Relaxed crystal structures

CuMnF4 (C2/m), relaxed in r2SCAN+U:
{"group": "C2/m", "cell": {"a": 5.323, "b": 5.211, "c": 5.056, "beta": 99.4}, "sites": [["Mn", "2a", 0, 0, 0], ["Cu", "2d", 0.5, 0, 0.5], ["F", "8j", 0.3287, 0.242, 0.2525]]}

NiMnF4 (C2/m), relaxed in r2SCAN+U:
{"group": "C2/m", "cell": {"a": 5.199, "b": 5.129, "c": 5.086, "beta": 97.64}, "sites": [["Mn", "2a", 0, 0, 0], ["Ni", "2d", 0.5, 0, 0.5], ["F", "8j", 0.2973, 0.2492, 0.2561]]}
